Relaxed structures: amorphous Si20Ge10Te40S30

A learned potential made each cell by melting and quenching, and DFT then relaxed it at 0 K.

A cell of the glass, with its volume free (10 Ge, 30 S, 20 Si and 40 Te atoms), relaxed in r2SCAN+rVV10:
100
Lattice="14.8692 0 0 0 14.8692 0 0 0 14.8692" pbc="T T T"
Te 1.081 12.249 0.048
Si 12.113 3.784 0.053
S 0.53 1.128 0.217
Si 0.364 3.305 0.215
S 11.977 10.95 0.181
Si 6.315 13.592 0.278
Te 11.591 1.349 0.424
S 6.816 7.149 0.476
Te 4.289 0.169 0.776
Si 8.295 8.523 1.188
S 10.342 7.943 1.295
Te 3.723 9.922 1.274
Si 13.757 0.803 1.583
Ge 6.27 2.526 1.814
Te 0.333 7.319 2.209
S 13.606 13.615 2.157
Te 12.344 4.967 2.262
Te 7.085 12.574 2.447
Si 14.535 3.781 2.462
Si 6.52 6.927 2.566
S 4.2 3.195 2.858
Ge 4.674 11.664 2.965
Te 1.601 9.502 3.115
S 7.577 8.682 3.2
Te 7.54 4.706 3.348
S 4.54 6.726 3.267
Te 3.046 13.718 3.282
S 14.272 1.853 3.373
S 10.64 0.021 3.83
Te 11.821 11.085 3.892
Si 12.314 13.537 3.885
Si 5.037 4.74 3.988
Te 1.093 5.192 3.962
Te 5.249 10.469 5.213
Te 2.269 1.623 5.342
Te 12.702 7.124 5.388
Te 1.466 12.46 5.409
Si 11.557 0.722 5.619
Te 7.009 1.575 5.565
S 12.158 2.776 5.711
Te 6.465 13.743 5.706
S 13.194 14.216 5.708
Ge 4.66 2.236 6.427
Te 10.456 8.373 6.358
Si 11.612 10.633 6.393
Te 4.649 4.826 6.467
Ge 3.108 10.87 6.634
S 10.334 12.266 7.089
S 10.253 0.704 7.297
Te 1.893 8.671 7.317
Ge 2.609 14.241 7.37
Te 0.757 2.373 7.494
Te 13.851 10.497 7.53
Si 11.161 2.613 7.571
Te 13.879 6.209 7.701
S 7.494 10.254 7.903
S 9.932 4.292 7.98
Ge 5.908 13.87 8.253
Te 4.395 8.047 8.386
Si 9.005 11.616 8.601
Te 3.913 12.167 8.823
Te 0.388 14.782 8.779
Te 4.634 1.237 8.874
S 8.525 7.119 9.174
Ge 12.987 8.36 9.156
S 12.294 2.56 9.394
Si 8.184 9.17 9.605
Te 7.949 13.562 9.834
Si 10.802 3.983 9.909
Te 2.109 4.839 10.064
S 9.895 10.361 10.09
S 0.115 7.925 10.404
Ge 3.904 6.647 10.521
S 5.828 5.443 10.782
Si 7.33 6.92 10.94
S 11.579 5.604 11.043
S 9.255 3.335 11.247
S 6.732 8.967 11.168
Te 13.596 11.438 11.413
Te 2.762 10.222 11.738
Te 2.195 14.204 11.678
Si 0.352 9.471 11.768
Te 2.78 3.008 12.02
Si 9.945 5.039 12.303
Te 6.142 1.603 12.737
S 8.548 6.604 12.658
Te 3.433 7.812 12.833
S 11.248 8.712 12.813
Ge 14.739 13.769 13.05
Si 12.866 10.002 13.357
Te 5.355 11.815 13.634
S 13.809 4.078 13.662
S 14.631 8.914 13.774
Ge 3.16 13.276 13.879
Te 8.095 0.085 13.994
Te 6.367 3.851 14.312
S 10.318 4.775 14.371
Te 2.661 4.151 14.532
Si 10.511 9.442 14.664
S 8.496 10.153 14.697

A cell of the glass, with its volume free (10 Ge, 30 S, 20 Si and 40 Te atoms), relaxed in r2SCAN+rVV10:
100
Lattice="14.8056 0 0 0 14.8056 0 0 0 14.8056" pbc="T T T"
S 1.056 2.403 0.015
Si 9.201 9.156 0.493
Te 12.074 14.097 0.532
Si 1.546 0.425 0.577
Si 12.548 9.038 0.618
Si 4.742 1.641 0.656
S 5.778 12.046 0.737
Te 3.24 8.864 0.781
Te 14.136 10.986 0.828
S 3.574 14.736 1.106
Te 7.022 0.623 1.183
Te 13.756 6.887 1.2
Te 8.394 3.124 1.387
S 7.404 9.016 1.627
Te 12.384 3.035 1.721
S 4.239 3.361 1.814
Si 14.785 2.362 1.867
S 10.834 9.381 1.866
Si 6.99 11.044 2.177
S 0.451 0.355 2.441
S 8.754 12.189 2.572
Te 6.604 5.417 2.945
Te 9.335 5.892 2.875
S 0.715 4.01 3.044
Te 3.028 7.286 3.041
Ge 0.439 7.829 3.153
Te 14.656 10.342 3.442
S 5.455 10.925 3.662
Te 8.982 1.923 4.224
Si 9.089 11.84 4.686
Si 1.492 3.425 4.92
S 3.248 2.209 5.047
Ge 9.279 4.363 4.971
Te 5.893 7.02 5.105
Te 11.412 12.436 5.249
S 8.385 9.891 5.27
Si 6.602 11.086 5.448
Te 14.616 7.009 5.583
S 7.559 12.964 5.716
Te 11.699 4.687 5.899
S 0.153 2.15 6.021
Te 2.154 5.603 5.993
S 2.092 13.84 6.104
Si 1.985 1.139 6.405
Ge 7.488 5.447 6.388
Te 11.129 7.376 6.407
Te 9.26 0.977 6.935
S 5.101 10.592 6.871
Ge 11.501 10.53 7.23
Te 14.258 10.979 7.5
Te 6.084 3.596 7.629
S 5.367 14.105 7.609
Te 11.872 1.152 7.692
Te 8.445 7.353 7.949
Si 3.256 14.042 7.897
Si 5.174 12.124 8.4
S 2.591 1.177 8.47
Ge 11.462 3.716 8.519
Te 2.265 8.248 8.838
Te 5.688 7.637 9.032
Te 14.119 4.346 9.088
Ge 8.486 2.891 9.178
S 3.163 12.323 9.162
Ge 14.741 9.211 9.459
Te 11.173 11.915 9.626
Ge 5.624 5.195 9.723
S 12.879 8.002 9.711
Si 13.647 12.057 9.783
Te 8.025 0.363 10.042
Te 6.931 11.344 10.028
Ge 9.754 6.05 10.108
S 14.428 14.046 10.063
Te 3.2 4.463 10.427
Si 13.621 6.227 10.647
Te 10.567 1.34 10.897
Si 2.334 6.777 10.9
S 9.66 8.197 11.1
S 14.742 10.77 11.1
Te 7.612 4.72 11.366
S 0.462 6.752 11.928
S 3.596 7.93 12.167
Te 5.27 11.045 12.178
Si 14.007 14.34 12.174
Te 13.422 2.004 12.304
Te 11.934 5.446 12.414
Si 10.7 7.627 12.82
Te 12.011 12.942 12.856
Te 7.351 14.64 13.166
Te 9.573 2.597 13.349
S 12.104 9.166 13.324
Te 1.325 13.688 13.416
S 4.563 2.501 13.516
Te 9.166 11.092 13.656
Si 6.887 12.179 13.723
Si 3.644 6.937 14.068
S 5.491 5.864 14.297
Ge 11.783 1.67 14.386
S 2.313 5.291 14.351
S 9.311 7.202 14.403
Si 4.15 4.265 14.673

A cell of the glass, with its volume free (10 Ge, 30 S, 20 Si and 40 Te atoms), relaxed in r2SCAN+rVV10:
100
Lattice="14.5267 0 0 0 14.5267 0 0 0 14.5267" pbc="T T T"
Te 14.253 4.305 0.245
Ge 3.992 6.285 0.197
Ge 9.836 7.628 0.319
Si 3.236 10.345 0.297
Te 6.231 0.689 0.387
Te 6.474 7.067 0.385
Ge 12.902 2.04 0.456
Si 4.797 2.715 0.589
Te 8.029 11.983 0.587
Ge 10.555 12.64 0.645
Te 14.284 14.483 1.056
Te 12.038 10.646 1.575
S 4.874 10.246 1.688
S 5.907 4.121 1.82
S 3.175 2.277 1.916
Te 9.221 3.5 1.884
Te 1.417 11.166 1.887
Te 13.131 5.456 2.468
Te 2.847 6.038 2.533
Ge 9.352 9.054 2.515
Ge 10.724 14.359 2.531
Te 11.635 2.403 2.807
Si 4.096 3.901 2.974
Si 3.506 10.853 3.228
Te 8.185 11.763 3.305
Te 8.427 0.024 3.694
S 10.957 8.041 3.876
Te 7.287 7.896 3.969
Te 12.532 13.191 4.054
S 14.436 8.525 4.232
S 4.277 12.609 4.176
Te 0.236 4.666 4.65
S 3.475 9.188 4.581
Te 1.351 0.738 4.663
Te 5.119 3.103 5.124
Si 9.408 7.266 5.092
Te 9.359 4.693 5.252
Si 1.54 9.259 5.438
Si 2.728 13.29 5.504
Si 14.41 6.965 5.693
Ge 3.039 1.945 6.215
Te 0.961 11.6 6.212
Si 11.386 13.692 6.224
S 10.024 12.041 6.376
S 10.479 1.074 6.533
S 12.585 6.437 6.708
S 1.483 7.693 6.926
S 6.897 11.265 6.863
Te 5.735 6.27 6.981
S 9.546 8.191 7.047
S 12.783 9.897 7.222
Te 3.907 14.373 7.473
Si 11.605 8.141 7.568
Te 1.812 3.772 7.656
S 12.929 13.818 7.692
Si 8.514 12.297 7.837
Te 9.718 4.512 7.949
Si 11.948 1.136 8.089
S 13.119 2.903 8.089
S 4.024 9.671 8.134
Ge 4.058 4.728 8.438
Si 5.9 10.569 8.614
S 7.914 14.218 8.572
Ge 7.332 4.785 8.834
Si 5.076 7.936 8.812
Te 5.658 2.779 8.96
Si 13.056 9.747 9.337
S 6.868 8.862 9.474
S 11.62 8.23 9.719
S 8.937 11.413 9.754
S 5.476 12.071 10.047
S 11.302 1.193 10.125
S 0.494 9.292 10.053
Si 12.672 2.835 10.208
Si 7.449 12.897 10.211
Te 3.715 6.481 10.359
S 12.751 11.575 10.369
S 1.74 12.581 10.537
Te 14.518 5.513 10.733
Te 11.748 5.045 10.994
Si 0.215 11.178 11.022
Te 7.876 5.928 11.073
Te 4.069 0.765 11.424
Te 0.339 2.821 11.545
S 7.619 2.317 11.646
S 7.655 13.547 12.185
Si 6.37 0.779 12.408
Te 9.028 8.97 12.747
Si 1.988 12.592 12.675
Te 6.19 8.921 12.914
Te 11.433 13.496 12.901
Te 4.003 4.077 13.1
Ge 7.196 4.189 13.054
S 0.341 11.273 13.151
S 3.85 11.724 13.294
Te 10.782 1.562 13.461
Te 1.917 0.389 13.646
Te 2.513 8.188 13.633
Te 12.21 8.681 14.107
Te 10.147 4.908 14.177

A cell of the glass, with its volume free (10 Ge, 30 S, 20 Si and 40 Te atoms), relaxed in r2SCAN+rVV10:
100
Lattice="14.8097 0 0 0 14.8097 0 0 0 14.8097" pbc="T T T"
S 4.122 1.464 0.009
S 2.883 7.872 0.065
Te 7.524 4.507 0.93
Te 13.113 9.769 0.961
S 13.351 1.674 1.392
Te 14.392 6.004 1.389
Te 4.954 12.641 1.422
Ge 11.454 2.948 1.549
Ge 7.784 2.107 1.788
Te 9.564 11.855 2.045
Si 4.27 1.874 2.119
S 3.798 3.944 2.193
Ge 12.106 5.295 2.414
Te 10.449 7.342 2.399
Te 5.829 7.54 2.401
Si 11.935 11.187 2.666
S 6.088 1.21 2.988
Te 14.466 8.213 2.967
S 2.863 0.673 3.205
Te 9.852 1.657 3.236
Si 7.187 5.601 3.206
S 13.111 12.921 3.264
S 0.6 3.138 3.737
Te 7.235 9.731 3.897
Si 4.201 4.539 4.217
Te 3.357 6.924 4.173
Te 9.157 6.258 4.564
S 11.966 10.19 4.588
Si 2.095 1.985 4.719
S 6.274 4.38 4.692
Te 9.024 11.945 4.91
Te 12.208 4.719 4.96
Si 13.332 11.791 5.042
S 12.9 0.991 5.253
Si 14.687 4.463 5.259
Te 0.872 10.9 5.405
Te 4.534 12.536 5.398
Te 0.942 6.672 5.717
Te 7.022 13.707 5.679
S 3.455 3.251 5.757
S 1.421 0.577 6.173
Te 6.693 9.029 6.489
Si 14.379 1.531 6.702
S 12.925 12.603 6.943
Si 12.226 14.649 6.929
S 14.721 3.56 7.201
Ge 5.057 10.881 7.349
Te 9.835 14.709 7.437
Te 10.357 8.58 7.597
Ge 1.172 11.001 8
Te 10.022 11.36 8.054
Te 7.347 5.916 8.331
Te 3.15 9.4 8.317
S 13.508 0.711 8.439
S 7.03 2.271 8.729
Te 10.853 3.26 8.751
S 1.234 13.027 8.997
Te 13.453 6.83 9.086
Te 3.922 0.697 9.269
Te 5.916 12.4 9.314
Si 8.835 7.671 9.378
S 14.347 10.268 9.372
Ge 8.445 3.888 9.477
Ge 8.096 11.139 9.844
S 1.943 5.193 9.898
S 7.348 9.025 10.091
Ge 11.79 5.153 10.295
Si 14.543 12.188 10.28
Si 5.669 2.089 10.373
S 12.606 13.093 10.493
Te 9.236 14.707 10.836
Si 0.187 5.974 10.89
Te 1.994 1.341 11.103
S 4.873 3.949 11.077
Ge 10.279 6.906 11.16
Si 2.741 3.739 11.256
Te 12.041 8.801 11.368
Ge 7.497 1.45 11.941
S 4.171 7.378 11.934
Te 8.332 3.955 12.074
Te 13.519 4.335 12.077
Te 9.028 12.144 12.096
S 0.693 7.619 12.178
S 0.316 12.403 12.34
Si 13.356 13.602 12.428
S 13.765 0.883 12.719
S 5.062 13.573 12.777
S 3.187 10.746 13.011
Si 2.446 6.807 13.076
Te 10.231 9.601 13.438
Si 4.161 8.878 13.455
Te 2.144 4.365 13.621
Te 9.543 6.899 13.677
Te 6.466 9.746 13.892
Si 4.878 11.708 13.862
S 10.846 2.368 14.223
Si 12.448 0.957 14.418
Te 11.78 13.319 14.361
Te 7.798 0.448 14.476
Si 5.34 14.526 14.672

A cell of the glass, with its volume free (10 Ge, 30 S, 20 Si and 40 Te atoms), relaxed in r2SCAN+rVV10:
100
Lattice="14.7538 0 0 0 14.7538 0 0 0 14.7538" pbc="T T T"
S 11.793 3.499 0.063
S 9.159 9.762 0.208
Te 5.32 9.792 0.48
Te 12.816 13.886 0.743
S 12.584 9.594 0.85
S 7.815 12.722 0.859
Si 7.54 10.674 1.271
Ge 2.397 12.227 1.665
Ge 5.36 0.748 1.767
Si 10.648 9.779 1.774
Si 8.213 2.962 1.926
Ge 13.051 11.532 1.916
Si 11.432 4.253 2.041
Te 9.448 0.824 2.282
Te 1.474 4.882 2.302
S 12.524 6.04 2.44
S 9.41 4.628 2.638
Ge 7.282 14.103 2.56
Ge 3.101 14.501 2.569
Te 0.889 1.106 2.744
Te 4.352 10.938 2.844
Te 1.489 7.617 2.862
S 11 11.548 2.924
S 6.718 7.046 2.998
S 10.226 8.059 2.997
Te 5.968 2.852 3.169
Si 13.975 4.805 3.422
S 7.776 10.435 3.396
Te 12.679 2.641 3.525
Te 0.512 11.603 3.522
Si 8.247 8.382 3.68
Ge 14.688 14.075 4.501
S 13.222 8.818 4.763
Si 0.134 7.481 4.991
Te 7.286 13.157 5.019
Te 3.583 13.507 4.96
Si 6.607 6.652 5.095
Te 12.191 14.122 5.121
S 14.296 5.48 5.425
Te 3.281 3.17 5.64
S 7.058 4.668 5.729
S 8.126 7.99 5.768
S 4.64 6.794 5.914
Te 7.39 0.932 6.12
Te 10.56 3.076 6.206
Si 5.047 4.755 6.489
Te 1.297 14.244 6.679
Si 13.615 9.053 6.848
S 0.832 8.224 6.888
Te 10.085 11.357 7.186
Ge 13.239 0.135 7.456
Te 12.981 2.784 7.487
S 13.493 11.019 7.657
S 12.083 8.081 7.979
Te 7.441 11.025 8.047
Si 3.426 2.892 8.13
Ge 8.652 0.565 8.368
Te 9.035 3.121 8.494
S 5.07 4.216 8.552
Si 11.788 10.106 8.63
Te 4.041 0.545 8.856
Te 1.232 3.89 8.868
S 6.368 7.372 9.04
Te 11.059 14.043 9.037
S 3.126 6.866 9.711
Si 4.771 8.061 10.329
Te 6.95 14.647 10.274
Te 1.395 10.117 10.404
Te 4.334 10.554 10.353
S 14.472 6.713 10.509
Te 11.764 1.406 10.72
Te 7.475 10.616 10.714
Si 7.39 6.81 10.804
S 9.379 7.609 10.752
Si 1.573 7.701 10.922
Te 11.89 10.078 11.132
S 1.17 0.987 11.158
Si 1.514 3.127 11.241
S 7.944 4.784 11.243
Si 3.342 0.822 11.323
S 11.523 4.775 11.553
Si 9.708 5.826 11.849
Te 13.127 12.525 11.766
Te 8.63 13.111 11.83
Te 3.854 3.153 12.179
Si 0.035 5.981 12.485
Ge 1.272 12.669 12.461
S 0.037 3.844 12.621
Te 5.742 7.405 12.581
Te 4.075 13.642 12.675
Te 10.34 0.631 12.959
S 1.829 7.021 12.966
Si 11.725 5.276 13.628
Ge 11.137 12.792 13.562
Te 14.747 0.077 13.707
S 9.885 6.305 13.936
S 13.373 6.595 13.947
Te 6.191 1.095 14.031
Te 7.543 3.517 14.355
Te 1.423 10.88 14.44

A cell of the glass, with its volume free (10 Ge, 30 S, 20 Si and 40 Te atoms), relaxed in r2SCAN+rVV10:
100
Lattice="14.6545 0 0 0 14.6545 0 0 0 14.6545" pbc="T T T"
S 2.221 10.318 0.205
S 5.786 10.917 0.287
Si 6.517 8.862 0.482
Te 9.223 12.654 0.864
S 5.106 5.375 1.088
Te 12.782 0.924 1.351
Te 14.285 13.192 1.475
Si 0.346 2.12 1.638
Ge 9.577 7.377 1.607
Te 14.502 4.585 1.845
Te 11.775 4.022 1.984
Te 11.826 9.02 1.962
S 3.076 13.365 2.044
S 5.024 2.437 2.459
Si 4.754 6.903 2.544
S 2.909 7.94 2.477
S 6.434 8.202 2.538
Te 9.424 1.227 2.839
Si 5.791 4.366 2.844
S 6.452 14.032 2.972
S 7.911 4.554 3.121
Si 1.309 14.013 3.141
S 1.204 1.461 3.509
Si 4.517 13.308 3.592
Te 0.653 10.604 3.874
Si 5.741 1.134 3.978
Ge 2.956 9.444 4.214
Te 11.377 12.411 4.241
S 4.804 5.623 4.274
Si 10.85 8.832 4.256
S 8.845 9.494 4.294
Si 8.47 2.924 4.407
Te 5.095 11.011 4.427
Si 10.738 0.089 4.731
Ge 8.773 11.757 4.658
S 10.846 6.731 4.815
S 4.129 0.212 5.015
Te 0.023 7.385 5.002
S 12.351 1.402 5.282
Te 0.87 4.782 5.387
Te 1.263 12.85 5.42
S 6.788 2.153 5.509
S 9.778 3.749 5.897
S 11.997 9.539 5.976
Si 12.381 7.445 6.086
Ge 3.094 8.181 6.386
Te 5.832 7.9 6.474
S 9.588 0.265 6.551
Si 10.824 2.021 6.652
Si 2.227 5.949 7.121
Ge 6.167 12.947 7.102
S 3.927 4.634 7.403
Te 8.437 11.422 7.601
Te 2.619 0.6 7.823
S 12.171 6.392 7.914
Si 5.404 5.958 8.128
Te 2.454 9.921 8.235
Te 0.286 2.116 8.292
Te 7.696 5.07 8.368
Ge 6.846 9.521 8.421
Te 13.076 12.799 8.611
Te 11.878 2.451 8.9
Te 4.834 11.229 8.861
Te 1.242 6.096 9.436
Si 13.577 7.112 9.365
S 13.712 9.254 9.366
Te 5.916 14.55 9.358
Ge 14.414 0.014 9.807
Te 8.4 1.657 9.874
S 4.96 6.843 10.015
Te 10.693 12.881 9.983
Te 2.226 13.835 10.143
Si 7.034 6.354 10.423
Te 8.181 8.615 10.484
Te 4.366 2.812 10.561
Te 10.141 3.874 10.579
Si 13.938 9.42 11.512
Ge 6.722 2.597 11.573
Te 12.652 6.261 11.573
Ge 5.799 13.249 11.819
S 8.057 12.516 11.917
S 3.585 10.49 11.977
S 0.059 11.366 12.048
Te 13.646 0.53 12.229
Ge 11.499 13.756 12.302
Te 3.431 4.697 12.359
S 0.849 8.239 12.366
Te 7.543 4.958 12.515
Te 11.726 8.792 12.52
Te 1.078 3.378 12.698
Si 1.648 10.154 12.823
S 10.026 0.647 13.024
Si 8.477 13.923 13.431
Te 6.398 0.765 13.636
S 4.947 7.991 13.934
Si 4.149 9.973 13.976
Te 11.459 11.795 14.148
S 8.465 8.562 14.438
Te 2.037 1.554 14.515
Te 10.622 5.431 14.61
